Relaxed structures from a DFT study of interstitial H near the interface of HfO2/SiO2 on Si(001)

They can include metastable forms and reference structures, such as a clean host or a free molecule. Learned potentials proposed many of the starting structures, and made any amorphous part.

A periodic cell (H5Hf33O130Si122, charge -1), relaxed in r2SCAN:
290
Lattice="10.8885 0 0 0 10.8885 0 1.0762 -0.3654 37.9438" pbc="T T T"
O 2.835 2.757 0.109
O 8.295 8.142 0.157
Si 9.445 9.292 0.243
Si 4.018 3.877 0.273
Si 1.576 1.759 0.404
Si 1.985 7.07 0.362
Si 4.076 9.413 0.398
Si 7.183 6.999 0.476
Si 7.493 1.823 0.553
Si 9.157 3.607 0.582
Si 0.22 8.168 1.523
Si 2.802 0.076 1.599
Si 5.653 2.801 1.637
Si 8.464 0.045 1.695
Si 3.01 5.488 1.704
Si 5.61 8.223 1.718
Si 0.08 2.798 1.828
Si 8.285 5.413 1.778
Si 4.245 1.403 2.962
Si 9.759 6.822 2.982
Si 1.5 9.556 2.982
Si 7.008 9.601 3.027
Si 6.901 4.132 3.14
Si 1.536 4.187 3.054
Si 4.32 6.835 3.11
Si 9.758 1.331 3.17
Si 5.603 0.053 4.369
Si 8.32 2.736 4.422
Si 2.899 2.764 4.36
Si 0.187 5.517 4.426
Si 2.886 8.216 4.37
Si 8.376 8.195 4.351
Si 0.222 -0.02 4.467
Si 5.618 5.496 4.516
Si 1.575 1.391 5.766
Si 6.95 1.395 5.768
Si 4.221 4.11 5.784
Si 9.703 4.119 5.762
Si 1.54 6.874 5.768
Si 7.03 6.865 5.789
Si 9.696 9.54 5.774
Si 4.257 9.569 5.752
Si 2.916 0.043 7.146
Si 8.315 0.024 7.11
Si 11.066 2.742 7.11
Si 5.602 2.759 7.125
Si 2.876 5.492 7.123
Si 5.634 8.216 7.128
Si 11.065 8.209 7.132
Si 8.362 5.481 7.151
Si 4.27 1.41 8.508
Si 9.68 1.384 8.465
Si 1.525 4.123 8.468
Si 6.964 4.111 8.486
Si 4.263 6.833 8.478
Si 9.71 6.875 8.496
Si 1.54 9.555 8.496
Si 6.968 9.585 8.515
Si 11.024 0.005 9.825
Si 8.301 2.725 9.837
Si 2.912 2.798 9.836
Si 11.056 5.486 9.809
Si 5.609 0.053 9.886
Si 5.613 5.474 9.856
Si 2.924 8.196 9.854
Si 8.343 8.23 9.868
Si 1.522 1.396 11.086
Si 9.647 4.152 11.113
Si 1.572 6.791 11.177
Si 6.957 6.867 11.199
Si 6.983 1.368 11.282
Si 4.284 4.118 11.267
Si 4.266 9.561 11.252
Si 9.696 9.564 11.28
Si 11.021 2.766 12.337
Si 2.814 0.053 12.504
Si 8.295 5.49 12.527
Si 11.105 8.129 12.525
Si 2.947 5.522 12.622
Si 5.678 8.23 12.638
Si 8.314 0.02 12.691
Si 5.626 2.736 12.657
Si 1.498 4.039 13.713
Si 9.696 1.539 13.787
Si 4.218 1.304 13.922
Si 9.7 6.817 13.884
Si 1.528 9.502 13.893
Si 6.93 4.208 13.987
Si 4.246 6.967 14.044
Si 7.018 9.524 14.175
O 11.185 10.032 14.828
Si 10.896 5.197 15.042
Si 2.527 2.444 15.058
Si 8.631 3.08 15.11
Si 5.085 10.423 15.242
Si 5.843 5.828 15.325
Si 3.292 8.774 15.277
Si 8.272 7.861 15.463
O 1.493 1.301 15.552
Si 10.848 0.578 15.676
O 9.783 4.135 15.678
O 7.06 6.813 15.822
H 0.798 5.838 16.122
O 8.036 2.3 16.426
O 3.025 3.252 16.393
H 5.354 -0.008 16.638
O 5.136 5.363 16.728
O 2.689 8.539 16.828
O 9.038 8.082 16.929
H 0.752 10.3 17.105
Si 1.546 9.247 17.762
Si 2.588 3.278 17.94
Si 7.847 2.696 17.97
O 6.45 3.512 18.044
O 10.068 5.873 17.992
O 1.064 3.872 18.088
Si 5.285 4.619 18.14
Si 9.883 7.473 18.183
O 11.355 8.148 18.304
O 2.708 1.777 18.539
O 9.22 3.431 18.481
O 3.801 4.14 18.63
Si 10.507 4.436 18.617
O 7.52 1.424 18.896
O 2.262 10.042 19.007
O 5.875 5.584 19.315
Si 2.205 0.671 19.593
O 9.073 7.727 19.611
O 0.668 1.129 19.911
O 6.708 10.054 19.974
Si 7.577 0.533 20.223
O 10.728 4.696 20.198
O 9.167 0.238 20.454
Si 6.381 5.18 20.8
O 3.078 0.673 20.948
Si 10.448 0.993 21.048
O 7.836 4.539 21.078
Si 9.242 7.975 21.203
Hf 6.032 8.792 21.293
O 5.301 4.14 21.465
O 6.386 6.651 21.517
O 7.104 1.215 21.611
O 10.394 8.946 21.603
O 3.291 5.769 21.677
Hf 9.734 4.445 21.803
O 10.089 2.397 21.872
O 4.178 8.249 21.915
O 7.889 8.545 22.027
O 9.36 6.566 22.069
O 2.85 3.171 22.224
Si 3.912 4.375 22.22
O 1.579 7.697 22.163
O 11.078 0.27 22.361
Si 3.045 7.193 22.382
O 5.461 10.266 22.573
Hf 3.176 1.06 22.855
O 11.3 4.81 23.144
Hf 0.722 9.236 23.132
Hf 7.61 6.628 23.308
O 2.615 9.963 23.306
Hf 6.611 0.869 23.506
O 4.944 1.983 23.591
O 1.593 1.827 23.764
O 6.489 5.014 23.831
Hf 10.453 1.548 23.948
O 3.865 4.618 23.876
O 8.428 2.006 23.981
O 8.876 4.87 23.951
O 5.915 7.62 24.045
O 3.373 7.214 24.058
Hf 4.481 9.194 24.109
Hf 1.86 3.844 24.181
Hf 10.446 6.039 24.723
O 11.478 7.838 24.668
O 10.642 10.616 24.742
O 8.744 7.455 24.776
O 6.239 10.173 24.889
Hf 7.529 3.619 25.014
Hf 5.068 5.943 24.993
O 3.736 0.373 25.056
O 11.006 3.089 25.268
O 6.615 1.687 25.545
O 1.397 5.496 25.465
Hf 4.575 2.223 25.732
O 2.74 3.019 25.906
O 5.617 4.031 25.948
Hf 2.178 7.333 26.007
O 3.737 8.794 26.019
O 6.715 6.293 26.337
O 3.779 6.04 26.513
O 8.619 9.776 26.52
O 9.802 6.006 26.601
Hf 6.841 -0.223 26.748
O 1.469 0.786 26.849
Hf 8.317 7.597 26.771
Hf 10.538 10.429 26.788
O 8.017 3.774 26.911
O 1.302 9.135 26.865
Hf 3.041 10.491 26.893
O 9.935 1.46 27.04
Hf 0.952 2.725 27.153
O 4.714 0.904 27.353
O 6.498 8.844 27.555
Hf 6.526 4.928 27.896
O 9.997 7.96 28.007
O 1.962 6.918 28.069
O 7.28 1.147 28.195
O 10.406 3.927 28.202
O 2.25 3.806 28.317
Hf 8.891 2.51 28.378
O 4.916 3.683 28.456
Hf 3.395 5.482 28.491
O 8.043 6.187 28.548
Hf 9.973 5.869 28.741
O 5.238 6.404 28.852
O 2.793 9.737 28.858
O 10.632 10.345 28.875
Hf 0.853 8.526 28.972
Hf 5.609 1.888 29.208
O 0.932 1.88 29.345
O 7.309 3.482 29.405
Hf 5.767 8.35 29.38
O 5.419 10.513 29.674
O 3.731 1.526 29.89
O 11.081 6.954 30.106
Hf 2.36 2.987 30.197
O 9.29 1.898 30.274
O 2.91 5.13 30.377
O 7.383 8.224 30.356
Hf 3.609 10.384 30.519
Hf 10.906 0.504 30.582
O 9.543 4.685 30.73
O 4.406 8.491 30.883
O 0.939 9.377 30.881
O 5.853 2.521 31.237
Hf 7.935 3.262 31.393
O 1.948 0.876 31.599
O 1.056 3.705 31.649
Si 7.713 8.417 31.926
Si 10.578 4.523 31.951
O 3.502 3.396 32.064
O 7.071 4.945 32.061
Hf 11.168 7.886 32.133
O 2.395 7.23 32.25
O 9.174 7.854 32.182
O 9.883 0.102 32.271
O 7.466 9.964 32.303
Si 4.831 2.617 32.51
Hf 2.515 5.202 32.455
O 7.81 1.718 32.614
O 11.236 5.833 32.615
O 6.502 7.604 32.742
O 3.211 9.855 32.696
Si 8.409 0.259 32.915
O 4.26 1.132 32.877
O 4.721 5.96 32.931
Si 2.745 0.493 32.99
O 9.75 3.613 33.05
Hf 4.055 7.97 32.952
Si 6.371 5.952 33.08
O 5.436 3.337 33.84
O 11.184 8.743 33.916
O 1.915 0.794 34.304
O 2.434 5.219 34.413
O 8.253 0.083 34.537
O 7.177 5.85 34.493
Si 9.969 3.458 34.716
O 3.409 7.634 34.804
O 11.495 2.901 35.045
O 8.769 2.53 35.232
O 9.245 7.485 35.217
O 3.472 2.557 35.306
O 9.626 4.934 35.262
Si 10.74 8.161 35.349
Si 1.942 1.975 35.431
Si 5.099 2.817 35.369
Si 2.431 6.473 35.434
Si 7.796 1.261 35.547
O 6.182 1.585 35.503
Si 8.473 6.08 35.462
O 11.81 7 35.704
O 5.424 3.825 36.606
O 10.791 9.244 36.585
O 1.843 1.289 36.891
O 2.849 5.907 36.896
O 8.14 0.805 37.044
O 7.847 6.016 36.955
H 5.794 9.622 37.126
H 10.707 3.658 37.189
O 4.071 7.912 37.857

A periodic cell (H5Hf33O130Si122, charge -1), relaxed in r2SCAN:
290
Lattice="10.8885 0 0 0 10.8885 0 1.0762 -0.3654 37.9438" pbc="T T T"
O 2.831 2.74 0.116
O 8.292 8.123 0.164
Si 9.44 9.274 0.247
Si 4.014 3.861 0.276
Si 1.573 1.741 0.408
Si 1.98 7.052 0.365
Si 4.072 9.393 0.394
Si 7.178 6.98 0.478
Si 7.49 1.804 0.557
Si 9.157 3.585 0.585
Si 0.216 8.152 1.526
Si 2.801 0.057 1.596
Si 5.651 2.785 1.637
Si 8.461 0.026 1.698
Si 3.007 5.47 1.707
Si 5.604 8.203 1.717
Si 0.076 2.774 1.835
Si 8.283 5.392 1.776
Si 4.242 1.385 2.958
Si 9.755 6.802 2.979
Si 1.5 9.539 2.982
Si 7.002 9.582 3.022
Si 6.9 4.114 3.141
Si 1.532 4.168 3.053
Si 4.317 6.816 3.112
Si 9.756 1.305 3.177
Si 8.368 8.175 4.343
Si 5.597 0.034 4.364
Si 2.896 2.747 4.356
Si 8.319 2.716 4.425
Si 0.183 5.499 4.422
Si 2.881 8.199 4.37
Si 0.224 -0.043 4.477
Si 5.617 5.478 4.516
Si 4.251 9.555 5.747
Si 1.573 1.384 5.77
Si 6.944 1.373 5.763
Si 4.216 4.092 5.779
Si 9.701 4.103 5.76
Si 1.532 6.856 5.765
Si 7.026 6.851 5.787
Si 9.691 9.507 5.771
Si 2.913 0.03 7.143
Si 8.319 0.003 7.095
Si 5.597 2.74 7.117
Si 11.067 2.738 7.117
Si 2.873 5.479 7.114
Si 8.359 5.464 7.146
Si 5.628 8.204 7.121
Si 11.046 8.168 7.139
Si 4.274 1.395 8.51
Si 9.674 1.368 8.453
Si 1.526 4.125 8.479
Si 6.958 4.097 8.473
Si 4.255 6.819 8.466
Si 9.706 6.82 8.528
Si 1.514 9.544 8.468
Si 6.985 9.561 8.497
Si 11.006 -0.013 9.813
Si 8.305 2.719 9.821
Si 2.915 2.794 9.833
Si 5.607 5.458 9.839
Si 2.892 8.19 9.81
Si 5.645 0.043 9.862
Si 11.065 5.452 9.875
Si 8.325 8.189 9.87
Si 1.508 1.389 11.062
Si 9.642 4.086 11.169
Si 1.554 6.838 11.203
Si 6.936 6.824 11.206
Si 4.27 9.544 11.153
Si 6.991 1.386 11.272
Si 4.281 4.123 11.265
Si 9.662 9.551 11.263
Si 2.897 0.082 12.394
Si 11.008 2.661 12.429
Si 8.311 5.466 12.543
Si 2.936 5.535 12.604
Si 5.587 8.203 12.57
Si 11.064 8.169 12.566
Si 8.261 -0.028 12.68
Si 5.647 2.761 12.659
Si 1.481 4.064 13.692
Si 1.597 9.609 13.761
Si 4.227 1.325 13.894
Si 9.735 1.318 13.926
Si 9.659 6.835 13.901
Si 6.994 4.168 14.031
Si 4.238 6.934 14.053
Si 6.907 9.457 14.068
Si 2.582 2.531 15.029
Si 10.883 5.219 15.036
Si 0.497 0.189 15.199
Si 8.705 2.991 15.172
Si 3.237 8.788 15.209
Si 5.048 10.411 15.18
Si 5.948 5.907 15.315
H 9.361 9.297 15.267
Si 8.388 8.101 15.445
O 1.517 1.422 15.582
O 9.823 4.099 15.675
O 7.121 6.94 15.688
H 0.795 5.841 16.119
O 3.074 3.326 16.369
O 8.179 2.21 16.517
H 5.346 -0.045 16.578
O 5.222 5.481 16.729
O 2.473 8.662 16.697
O 11.236 10.337 16.664
O 8.822 7.996 17.093
Si 1.289 9.373 17.571
Si 2.647 3.374 17.922
Si 7.905 2.726 18.018
O 6.536 3.585 17.951
O 1.126 3.959 18.094
Si 5.369 4.69 18.111
O 10.112 5.898 18.056
Si 9.796 7.483 18.237
O 11.224 8.263 18.265
O 2.746 1.889 18.547
O 9.285 3.446 18.525
O 3.88 4.217 18.592
Si 10.564 4.471 18.662
O 2.004 10.239 18.754
O 7.497 1.506 18.981
O 5.953 5.604 19.325
Si 2.126 0.77 19.516
O 9.054 7.688 19.712
O 0.634 1.319 19.902
O 6.739 10.067 20.003
Si 7.595 0.55 20.26
O 10.781 4.692 20.25
O 9.193 0.268 20.454
Si 6.405 5.186 20.819
O 2.996 0.613 20.872
Si 10.458 1.047 21.058
O 7.856 4.542 21.103
Si 9.229 7.973 21.282
Hf 6.042 8.787 21.303
O 5.306 4.149 21.455
O 6.398 6.648 21.55
O 7.131 1.208 21.658
O 3.277 5.761 21.679
O 10.359 8.974 21.67
Hf 9.747 4.461 21.832
O 10.067 2.411 21.927
O 4.188 8.231 21.918
O 7.872 8.543 22.096
O 2.859 3.153 22.181
Si 3.908 4.365 22.202
O 9.373 6.572 22.155
O 1.581 7.713 22.155
O 11.135 0.298 22.334
Si 3.04 7.189 22.382
O 5.453 10.256 22.579
Hf 3.162 1.044 22.782
Hf 0.733 9.246 23.145
O 11.309 4.812 23.168
O 2.632 9.964 23.294
Hf 7.595 6.618 23.357
Hf 6.607 0.845 23.532
O 4.923 1.944 23.58
O 1.623 1.823 23.766
O 6.483 4.989 23.845
O 3.861 4.593 23.865
Hf 10.465 1.546 23.955
O 8.435 1.975 24.027
O 8.874 4.854 23.989
O 3.362 7.2 24.06
O 5.899 7.598 24.082
Hf 4.474 9.186 24.125
Hf 1.866 3.834 24.19
Hf 10.443 6.04 24.735
O 11.485 7.833 24.672
O 10.656 10.606 24.735
O 8.741 7.452 24.81
O 6.24 10.145 24.901
Hf 7.525 3.598 25.031
Hf 5.054 5.913 25.004
O 3.737 0.339 25.081
O 11.015 3.068 25.272
O 1.39 5.483 25.482
O 6.595 1.666 25.553
Hf 4.555 2.194 25.719
O 2.736 3.016 25.921
O 5.604 4.004 25.961
Hf 2.173 7.318 26.018
O 3.73 8.773 26.034
O 6.712 6.268 26.346
O 3.771 6.02 26.523
O 8.62 9.769 26.532
O 9.806 5.996 26.619
Hf 6.84 -0.241 26.759
Hf 8.311 7.583 26.795
Hf 10.539 10.422 26.791
O 1.469 0.774 26.858
O 8.009 3.754 26.927
O 1.295 9.121 26.877
Hf 3.039 10.474 26.908
O 9.935 1.45 27.046
Hf 0.951 2.713 27.164
O 4.702 0.902 27.367
O 6.501 8.825 27.565
Hf 6.52 4.912 27.908
O 9.985 7.945 28.031
O 1.959 6.906 28.081
O 7.275 1.132 28.203
O 10.402 3.91 28.212
O 2.244 3.794 28.331
Hf 8.888 2.492 28.388
O 4.908 3.681 28.485
Hf 3.391 5.47 28.505
O 8.037 6.166 28.563
Hf 9.969 5.851 28.753
O 5.232 6.395 28.86
O 2.785 9.719 28.875
O 10.63 10.333 28.877
Hf 0.845 8.511 28.982
Hf 5.601 1.878 29.21
O 0.929 1.864 29.354
O 7.304 3.462 29.414
Hf 5.763 8.336 29.391
O 5.414 10.494 29.676
O 3.728 1.51 29.903
O 11.079 6.934 30.118
Hf 2.357 2.971 30.206
O 9.285 1.879 30.284
O 2.903 5.116 30.39
O 7.379 8.206 30.366
Hf 3.607 10.368 30.53
Hf 10.902 0.487 30.589
O 9.537 4.665 30.74
O 4.405 8.476 30.897
O 0.924 9.36 30.89
O 5.849 2.5 31.245
Hf 7.929 3.243 31.401
O 1.942 0.856 31.608
O 1.051 3.686 31.659
Si 7.708 8.399 31.936
Si 10.573 4.503 31.96
O 3.498 3.379 32.074
O 7.064 4.927 32.068
Hf 11.161 7.866 32.139
O 9.168 7.834 32.194
O 9.878 0.086 32.279
O 2.389 7.212 32.26
O 7.46 9.946 32.312
Si 4.827 2.597 32.516
Hf 2.509 5.183 32.464
O 7.804 1.7 32.626
O 11.231 5.813 32.626
O 3.203 9.836 32.706
O 6.496 7.586 32.752
Si 8.405 0.241 32.923
O 4.253 1.113 32.885
O 4.715 5.942 32.941
Si 2.739 0.474 32.998
Hf 4.049 7.952 32.961
O 9.745 3.593 33.06
Si 6.365 5.933 33.087
O 5.433 3.316 33.847
O 11.18 8.725 33.924
O 1.908 0.776 34.312
O 2.428 5.199 34.423
O 8.25 0.063 34.545
O 7.172 5.829 34.499
Si 9.964 3.439 34.724
O 3.403 7.615 34.815
O 11.491 2.884 35.054
O 8.765 2.512 35.244
O 9.24 7.466 35.224
O 3.468 2.538 35.314
O 9.622 4.915 35.272
Si 1.937 1.958 35.437
Si 5.096 2.797 35.374
Si 2.425 6.454 35.442
Si 10.735 8.142 35.355
O 6.178 1.566 35.513
Si 8.468 6.061 35.466
Si 7.792 1.241 35.554
O 11.804 6.983 35.714
O 5.42 3.808 36.61
O 10.784 9.227 36.59
O 1.838 1.271 36.898
O 2.842 5.885 36.904
O 7.84 5.997 36.96
O 8.137 0.782 37.051
H 5.79 9.6 37.123
H 10.714 3.634 37.195
O 4.065 7.893 37.858

A periodic cell (H5Hf33O130Si122, net moment 1 μB), relaxed in r2SCAN:
290
Lattice="10.8885 0 0 0 10.8885 0 1.0762 -0.3654 37.9438" pbc="T T T"
O 2.807 2.771 0.123
O 8.263 8.157 0.166
Si 9.42 9.299 0.232
Si 3.995 3.886 0.264
Si 1.552 1.765 0.4
Si 1.957 7.074 0.356
Si 4.043 9.421 0.372
Si 7.473 1.831 0.545
Si 7.158 7.003 0.464
Si 9.136 3.616 0.57
Si 0.192 8.176 1.513
Si 2.779 0.084 1.583
Si 5.631 2.812 1.624
Si 8.444 0.055 1.684
Si 2.989 5.498 1.696
Si 5.576 8.231 1.691
Si 0.052 2.803 1.82
Si 8.261 5.42 1.766
Si 4.217 1.416 2.941
Si 1.506 4.2 3.032
Si 9.728 6.834 2.965
Si 1.473 9.569 2.965
Si 6.971 9.615 2.993
Si 6.874 4.144 3.126
Si 4.292 6.85 3.095
Si 9.731 1.338 3.163
Si 5.571 0.064 4.341
Si 2.867 2.778 4.333
Si 8.333 8.212 4.315
Si 8.292 2.747 4.407
Si 0.157 5.529 4.402
Si 2.854 8.23 4.35
Si 0.199 -0.011 4.459
Si 5.589 5.511 4.498
Si 1.543 1.421 5.749
Si 6.914 1.404 5.739
Si 9.672 4.138 5.738
Si 1.503 6.889 5.742
Si 9.653 9.544 5.742
Si 4.221 9.59 5.724
Si 4.183 4.125 5.755
Si 6.993 6.893 5.761
Si 8.291 0.044 7.073
Si 2.882 0.066 7.115
Si 5.564 2.772 7.087
Si 11.039 2.777 7.096
Si 2.841 5.511 7.091
Si 8.326 5.507 7.112
Si 5.592 8.241 7.1
Si 11.002 8.201 7.101
Si 9.638 1.419 8.433
Si 6.921 4.145 8.427
Si 4.215 6.856 8.443
Si 1.462 9.582 8.419
Si 4.239 1.431 8.482
Si 1.494 4.165 8.462
Si 9.673 6.853 8.5
Si 6.953 9.601 8.469
Si 10.977 0.032 9.777
Si 5.615 0.085 9.831
Si 2.884 2.832 9.809
Si 8.271 2.795 9.785
Si 5.57 5.485 9.805
Si 2.818 8.221 9.76
Si 8.292 8.223 9.836
Si 11.025 5.491 9.858
Si 1.475 1.429 11.036
Si 4.202 9.576 11.071
Si 6.946 1.473 11.217
Si 9.61 4.137 11.172
Si 4.243 4.164 11.244
Si 6.915 6.841 11.163
Si 1.5 6.878 11.192
Si 9.633 9.59 11.214
Si 2.879 0.124 12.349
Si 10.977 2.69 12.416
Si 5.48 8.179 12.451
Si 8.257 0.074 12.577
Si 8.277 5.523 12.56
Si 2.878 5.559 12.582
Si 11.029 8.24 12.559
Si 5.611 2.818 12.651
Si 1.448 4.081 13.699
Si 1.596 9.662 13.729
Si 6.664 9.684 13.724
Si 9.709 1.349 13.922
Si 4.179 1.375 13.865
Si 9.668 6.876 13.926
Si 6.975 4.204 14.045
Si 4.179 6.953 14.021
Si 2.55 2.55 15.046
Si 10.874 5.234 15.059
Si 4.997 10.467 15.148
Si 0.494 0.211 15.186
Si 8.682 3.008 15.191
Si 3.218 8.818 15.179
Si 5.867 5.925 15.295
H 8.226 9.348 15.469
O 1.484 1.442 15.625
O 6.94 7.121 15.617
Si 8.384 7.881 15.645
O 9.781 4.142 15.68
H 0.779 5.856 16.144
O 3.113 3.307 16.374
H 5.453 -0.041 16.516
O 8.207 2.191 16.528
O 11.169 10.248 16.587
O 2.467 8.678 16.662
O 5.261 5.505 16.751
O 8.931 7.754 17.166
Si 1.281 9.373 17.549
Si 2.725 3.327 17.945
O 6.616 3.612 17.932
Si 7.949 2.698 18.044
O 1.198 3.873 18.125
Si 5.432 4.692 18.128
O 10.271 5.806 18.159
O 11.277 8.242 18.284
Si 9.925 7.361 18.358
O 9.354 3.373 18.541
O 2.843 1.847 18.564
O 3.953 4.188 18.59
Si 10.655 4.354 18.748
O 1.979 10.271 18.698
O 7.493 1.489 18.995
O 6.003 5.604 19.339
Si 2.164 0.759 19.535
O 9.127 7.61 19.767
O 0.687 1.341 19.926
O 6.795 10.027 20.011
Si 7.638 0.518 20.271
O 10.859 4.565 20.326
O 9.249 0.268 20.416
Si 6.448 5.174 20.84
O 3.028 0.548 20.879
Si 10.499 1.034 21.071
O 7.9 4.521 21.093
Si 9.27 7.941 21.341
Hf 6.077 8.769 21.336
O 5.342 4.136 21.456
O 6.45 6.632 21.568
O 7.189 1.162 21.676
O 3.303 5.731 21.684
O 10.397 8.959 21.674
Hf 9.766 4.419 21.891
O 4.22 8.198 21.898
O 10.08 2.375 21.958
O 7.913 8.522 22.127
O 2.905 3.113 22.171
Si 3.94 4.337 22.208
O 9.415 6.543 22.204
O 1.612 7.689 22.156
O 11.173 0.273 22.338
Si 3.072 7.164 22.384
O 5.475 10.238 22.593
Hf 3.198 1.018 22.796
O 11.339 4.786 23.19
Hf 0.77 9.222 23.16
O 2.666 9.933 23.301
Hf 7.621 6.602 23.398
Hf 6.641 0.819 23.555
O 4.958 1.92 23.587
O 1.656 1.799 23.771
O 3.887 4.563 23.869
O 6.51 4.967 23.85
Hf 10.495 1.515 23.978
O 8.463 1.95 24.048
O 8.902 4.824 24.009
O 3.394 7.179 24.061
O 5.924 7.582 24.088
Hf 4.498 9.168 24.147
Hf 1.896 3.809 24.21
O 11.519 7.806 24.678
O 10.685 10.572 24.742
Hf 10.472 6.018 24.757
O 8.775 7.437 24.832
O 6.266 10.124 24.914
Hf 7.544 3.572 25.049
Hf 5.075 5.889 25.011
O 3.76 0.318 25.08
O 11.044 3.041 25.282
O 1.419 5.458 25.499
O 6.619 1.643 25.569
Hf 4.579 2.172 25.731
O 2.761 2.993 25.934
O 5.624 3.982 25.963
Hf 2.199 7.296 26.034
O 3.753 8.754 26.046
O 6.738 6.245 26.344
O 3.798 6 26.531
O 8.637 9.752 26.544
O 9.833 5.975 26.635
Hf 8.331 7.568 26.816
Hf 10.556 10.4 26.806
Hf 6.858 10.627 26.78
O 1.486 0.753 26.861
O 8.03 3.737 26.939
O 1.315 9.1 26.884
Hf 3.054 10.456 26.918
O 9.951 1.429 27.05
Hf 0.97 2.692 27.182
O 4.719 0.881 27.373
O 6.52 8.801 27.574
Hf 6.54 4.898 27.918
O 10.005 7.93 28.039
O 1.984 6.89 28.091
O 7.293 1.113 28.217
O 10.42 3.889 28.223
O 2.263 3.775 28.341
Hf 8.907 2.471 28.399
O 4.926 3.665 28.485
Hf 3.413 5.448 28.517
O 8.056 6.154 28.569
Hf 9.987 5.83 28.767
O 5.253 6.376 28.869
O 2.799 9.706 28.881
O 10.647 10.317 28.885
Hf 0.866 8.493 28.991
Hf 5.616 1.864 29.219
O 0.942 1.845 29.356
O 7.32 3.446 29.419
Hf 5.774 8.32 29.4
O 5.427 10.479 29.68
O 3.743 1.497 29.909
O 11.099 6.917 30.126
Hf 2.366 2.953 30.218
O 9.301 1.867 30.296
O 2.917 5.1 30.398
O 7.393 8.196 30.37
Hf 3.622 10.357 30.536
Hf 10.914 0.471 30.599
O 9.546 4.659 30.739
O 4.412 8.462 30.901
O 0.937 9.348 30.897
O 5.857 2.493 31.249
Hf 7.938 3.233 31.407
O 1.953 0.849 31.611
O 1.056 3.676 31.663
Si 7.717 8.386 31.941
Si 10.58 4.497 31.961
O 3.5 3.365 32.083
O 7.068 4.917 32.065
Hf 11.169 7.854 32.142
O 9.175 7.818 32.201
O 9.886 0.073 32.287
O 2.395 7.202 32.265
O 7.468 9.932 32.321
Si 4.833 2.588 32.518
Hf 2.516 5.174 32.469
O 7.809 1.688 32.629
O 11.237 5.803 32.633
O 3.213 9.828 32.711
O 6.498 7.575 32.75
Si 8.411 0.23 32.927
O 4.264 1.104 32.895
O 4.716 5.931 32.943
Si 2.749 0.466 33.002
Hf 4.055 7.943 32.964
O 9.741 3.59 33.056
Si 6.367 5.923 33.083
O 5.436 3.317 33.846
O 11.187 8.726 33.922
O 1.912 0.773 34.312
O 2.425 5.195 34.43
O 7.173 5.821 34.496
O 8.249 0.061 34.551
Si 9.959 3.439 34.719
O 3.405 7.611 34.819
O 11.485 2.884 35.049
O 8.76 2.515 35.245
O 9.239 7.468 35.222
O 3.465 2.54 35.315
O 9.622 4.916 35.27
Si 10.733 8.146 35.349
Si 1.932 1.961 35.428
Si 5.091 2.801 35.37
Si 2.42 6.455 35.439
Si 7.785 1.245 35.548
O 6.172 1.571 35.517
Si 8.468 6.062 35.457
O 11.802 6.991 35.722
O 5.409 3.819 36.604
O 10.773 9.239 36.58
O 1.824 1.282 36.894
O 2.832 5.889 36.907
O 7.836 6.006 36.952
O 8.124 0.792 37.051
H 5.758 9.629 37.101
H 10.701 3.671 37.186
O 4.029 7.925 37.849
